Relaxed surfaces of MgCu2Cs2I6 (P21/m)

Miller indices refer to the conventional cell with roughly a = 8.2 Å, b = 6.6 Å, c = 15.6 Å, beta = 94.9°. A slab's termination, or an adsorbate's site, needn't be the most stable one. Unless it was free, the lattice is the bulk crystal's, which may come from another functional.

A (10-1) slab (8 Cs, 8 Cu, 24 I and 4 Mg atoms), relaxed in r2SCAN+rVV10:
44
Lattice="6.7255 0 0 0 17.6704 0 0 0 28.0997" pbc="T T F"
I 5.044 4.246 8.299
Cs 5.044 8.436 8.584
I 1.681 10.617 8.757
I 5.044 13.384 8.913
Cs 5.044 0.119 8.998
I 1.681 6.438 9.331
I 1.681 2.274 9.534
I 1.681 15.911 9.465
Cu 0.113 11.966 10.331
Cu 3.25 11.966 10.331
Mg 0.011 4.382 10.583
Mg 3.352 4.382 10.583
Cu 3.438 14.43 10.763
Cu 6.65 14.43 10.763
I 5.044 10.591 11.718
I 5.044 6.424 11.786
I 5.044 2.382 12.035
I 1.681 13.008 12.223
I 5.044 15.722 12.375
Cs 1.681 8.616 12.699
I 1.681 4.517 12.915
Cs 1.681 0.35 13.041
Cs 5.044 12.853 15.059
I 5.044 8.686 15.184
Cs 5.044 4.587 15.4
I 1.681 15.151 15.725
I 5.044 0.195 15.877
I 1.681 10.82 16.065
I 1.681 6.779 16.314
I 1.681 2.612 16.382
Cu 0.076 16.443 17.337
Cu 3.287 16.443 17.337
Mg 3.374 8.821 17.516
Mg 6.715 8.821 17.516
Cu 3.476 1.236 17.768
Cu 6.612 1.236 17.768
I 5.044 10.929 18.565
I 5.044 14.962 18.634
I 5.044 6.765 18.769
Cs 1.681 13.084 19.102
I 1.681 17.489 19.187
I 5.044 2.585 19.343
Cs 1.681 4.767 19.516
I 1.681 8.957 19.801

A (001) slab (4 Cs, 4 Cu, 12 I and 2 Mg atoms), relaxed in r2SCAN+rVV10 with the first 10 atoms held:
22
Lattice="6.7255 0 0 0 8.1569 0 0 0 29.0191" pbc="T T F"
I 1.681 2.796 11.778
I 1.681 6.869 11.765
Cs 5.044 0.794 13.091
I 5.044 4.86 13.073
I 1.681 0.676 15.236
Cs 1.681 4.719 15.294
I 5.044 2.954 16.945
I 5.044 6.947 16.89
Cu 3.454 0.916 17.173
Cu 6.634 0.916 17.173
I 1.681 4.827 8.227
Cs 1.681 0.756 8.57
I 5.044 2.772 9.483
I 5.044 6.902 9.461
Mg 3.364 4.841 10.581
Mg 6.725 4.841 10.581
Cu 3.393 7.336 19.011
Cu 6.695 7.336 19.011
I 1.681 5.337 19.112
I 1.681 1.243 19.158
Cs 5.044 3.706 20.504
I 5.044 7.608 21.008

A (102) slab (8 Cs, 8 Cu, 24 I and 4 Mg atoms), relaxed in r2SCAN+rVV10 with the first 19 atoms held:
44
Lattice="6.7255 0 0 0 23.1662 0 0 0 28.0711" pbc="T T F"
I 1.681 13.918 11.906
Cs 5.044 11.506 12.051
I 5.044 0.627 12.237
I 1.681 3.008 12.512
Cu 3.454 18.14 12.876
Cu 6.634 18.14 12.876
Cu 0.091 15.633 13.031
Cu 3.271 15.633 13.031
I 5.044 7.598 13.395
I 1.681 9.979 13.671
Cs 1.681 22.267 13.857
I 5.044 19.855 14.001
I 1.681 17.089 14.606
I 5.044 14.581 14.676
Cs 5.044 3.764 14.862
I 1.681 6.144 15.128
Mg 0 8.443 15.557
Mg 3.363 8.443 15.557
I 5.044 10.742 15.985
I 5.044 1.245 8.175
I 1.681 3.712 8.51
Cs 5.044 20.836 9.996
I 1.681 22.975 9.979
Mg 0.01 2.169 10.227
Mg 3.353 2.169 10.227
I 5.044 4.509 10.792
I 1.681 19.134 11.201
Cs 1.681 6.425 11.252
I 5.044 16.624 11.314
Cs 1.681 13.009 15.845
I 1.681 2.173 16.367
I 5.044 22.854 16.724
I 1.681 20.332 17.291
I 5.044 6.889 17.358
Cs 5.044 18.528 17.42
I 1.681 9.298 17.702
Cu 3.44 1.229 18.142
Cu 6.648 1.229 18.142
Cu 0.089 21.934 18.674
Cu 3.273 21.934 18.674
Cs 1.681 5.04 18.805
I 5.044 3.073 19.115
I 1.681 0.435 19.963
I 5.044 20.892 20.251

A (103) slab (12 Cs, 12 Cu, 36 I and 6 Mg atoms), relaxed in r2SCAN+rVV10 with the first 28 atoms held:
66
Lattice="6.7255 0 0 0 29.9027 0 0 0 28.6938" pbc="T T F"
I 1.681 16.136 12.223
I 1.681 1.97 12.25
I 1.681 9.069 12.295
I 5.044 6.677 12.438
I 5.044 13.743 12.366
I 5.044 20.843 12.411
I 5.044 29.416 12.755
I 1.681 26.797 13.832
Cu 3.454 1.221 14.052
Cu 6.634 1.221 14.052
Cs 1.681 19.68 14.217
Cs 1.681 5.456 14.299
I 1.681 12.613 14.325
Mg 0 14.951 14.347
Mg 3.363 14.951 14.347
I 5.044 17.29 14.369
Cs 5.044 24.447 14.395
Cs 5.044 10.223 14.477
Cu 0.091 28.682 14.641
Cu 3.271 28.682 14.641
I 5.044 3.106 14.862
I 1.681 0.487 15.938
I 1.681 9.06 16.283
I 1.681 16.16 16.328
I 1.681 23.226 16.256
I 5.044 20.833 16.399
I 5.044 27.933 16.444
I 5.044 13.767 16.471
I 1.681 24.659 7.91
I 1.681 9.075 8.23
I 5.044 6.584 8.329
I 5.044 22.035 8.617
Cu 3.472 23.903 9.62
Cu 6.616 23.903 9.62
I 1.681 19.568 9.828
Mg 0.01 7.863 10.184
Mg 3.353 7.863 10.184
Cs 1.681 27.538 10.231
I 1.681 5.485 10.346
I 5.044 10.249 10.347
Cs 1.681 12.263 10.443
Cs 5.044 17.717 10.51
Cu 0.094 21.556 10.531
Cu 3.269 21.556 10.531
Cs 5.044 3.428 10.746
I 5.044 25.726 10.704
I 1.681 23.292 11.704
I 5.044 6.611 16.99
Cs 1.681 26.474 17.948
I 1.681 4.176 17.99
Cu 3.457 8.346 18.163
Cu 6.631 8.346 18.163
Cs 1.681 12.185 18.184
Cs 5.044 17.64 18.251
I 1.681 19.654 18.347
I 5.044 24.417 18.348
Cs 5.044 2.364 18.463
Mg 3.372 22.039 18.51
Mg 6.716 22.039 18.51
I 5.044 10.335 18.865
Cu 0.11 6 19.074
Cu 3.253 6 19.074
I 1.681 7.867 20.077
I 1.681 23.319 20.365
I 5.044 20.828 20.464
I 5.044 5.244 20.784

A (012) slab (12 Cs, 12 Cu, 36 I and 6 Mg atoms), relaxed in r2SCAN+rVV10 with the first 28 atoms held:
66
Lattice="8.1569 0 0 -1.5218 19.9875 0 0 0 31.3282" pbc="T T F"
Mg 3.318 12.257 12.678
I 2.954 0.327 13.189
I 6.947 0.286 13.153
Cu 7.241 2.96 13.189
I 1.288 10.293 13.165
I 5.361 10.284 13.156
I -0.846 16.788 14.527
Cu -0.606 19.413 14.519
Cs 3.197 16.83 14.566
Cs 7.363 7.05 14.76
I 3.297 7.063 14.772
Mg 3.318 9.994 15.165
Cs -0.728 12.938 15.571
I 3.338 12.924 15.558
Cu 7.241 0.574 15.811
Cs 3.438 3.157 15.765
I 7.481 3.2 15.803
Cu -0.606 17.027 17.141
I 3.681 19.661 17.141
I 1.274 9.703 17.174
I 5.347 9.694 17.166
I -0.312 19.701 17.178
Mg 3.318 7.731 17.653
I 1.288 5.767 18.139
I 5.361 5.758 18.131
I 5.425 15.748 18.127
I 1.432 15.788 18.164
Cu 5.719 18.422 18.164
I 0.763 14.768 8.252
I 2.848 4.47 8.514
I 0.48 0.975 9.456
Cs 4.63 1.226 9.645
I 3.257 11.754 9.747
Cs -0.755 11.659 10.042
Mg 2.783 14.67 10.108
Cu 1.465 3.21 10.152
I 3.358 17.414 10.288
I 7.444 7.388 10.69
Cs 3.355 7.441 10.847
Cs -0.708 17.365 10.759
Cu 7.336 5.068 11.642
Cu 0.904 1.519 11.996
I 5.2 14.308 11.963
I 5.12 4.023 12.195
I 1.179 14.221 12.374
I 1.379 4.137 12.54
I -0.361 12.28 19.299
Cs 3.567 12.411 19.541
Cs 7.316 2.586 19.601
I 3.247 2.482 19.675
Cu -0.623 15.037 19.652
Mg 3.291 5.47 20.244
Cs 7.37 8.339 20.439
I 3.324 8.338 20.563
Cs 1.699 18.736 20.584
Cu 5.542 16.295 20.76
I 5.75 18.951 20.758
Cu -0.974 13.306 21.447
I 3.264 15.562 21.864
I 1.215 4.945 22.226
I 5.287 4.86 22.262
I -0.486 15.703 22.252
Mg 3.209 3.041 22.455
Cu 5.337 14.411 22.478
I 5.638 11.931 22.96
I 3.1 0.824 23.816

A (111) slab (12 Cs, 12 Cu, 36 I and 6 Mg atoms), relaxed in r2SCAN+rVV10 with the first 29 atoms held:
66
Lattice="10.572 0 0 3.1044 16.015 0 0 0 30.5665" pbc="T T F"
I 11.12 3.245 12.712
I 9.484 6.957 12.796
I 7.924 10.746 12.98
Cu 9.807 0.991 13.089
I 7.223 1.228 13.112
Mg 6.838 8.007 13.231
I 6.453 14.787 13.35
Cu 3.869 15.024 13.373
I 5.753 5.269 13.481
I 4.192 9.058 13.666
I 2.556 12.769 13.75
Cs 3.722 2.186 15.105
I 2.063 5.969 15.199
Cu 7.784 0.047 15.354
Cs 11.08 9.763 15.39
I 10.436 0.26 15.578
Mg 4.699 7.01 15.626
I 9.534 13.76 15.674
Cs 8.89 4.257 15.862
Cu 12.186 13.973 15.898
I 7.335 8.051 16.053
Cs 5.675 11.834 16.146
I 6.842 1.25 17.502
I 5.206 4.962 17.586
I 3.645 8.751 17.771
Cu 8.633 15.01 17.879
I 6.049 15.248 17.902
Mg 2.56 6.012 18.021
I 12.747 12.792 18.14
I 2.895 10.768 7.394
I 0.799 2.766 8.162
I 6.191 14.553 8.339
Mg 11.26 9.921 8.516
I 10.326 7.302 8.654
I 8.769 11.123 8.749
I 6.825 0.418 8.844
Cu 1.858 0.604 8.97
Cu 4.364 0.376 9.514
Cs 8.125 3.777 10.244
I 6.386 7.947 10.345
Cu 1.602 2.487 10.527
Cs 4.826 11.735 10.638
Mg 9.023 8.991 10.724
I 3.061 15.64 10.912
I 4.094 2.369 11.114
Cs 2.618 6.34 11.212
Cu 2.521 0.181 11.331
I 11.71 10.053 11.298
Cs 10 13.761 11.48
I 1.425 3.247 18.221
Cu 10.148 13.075 18.238
I 9.174 10.632 18.497
I 10.462 6.956 18.704
Cu 7.906 12.717 19.396
Cs 6.734 7.649 19.878
Cs 9.958 0.378 20.032
I 5.691 11.513 20.156
Cu 5.974 14.06 20.168
I 8.142 4.065 20.33
I 9.482 14.457 20.437
Mg 10.868 4.632 20.46
Cs 4.28 2.097 20.667
Cs 12.3 10.002 20.688
I 3.041 6.137 20.878
I 5.4 15.25 22.262
I 0.922 3.109 22.566
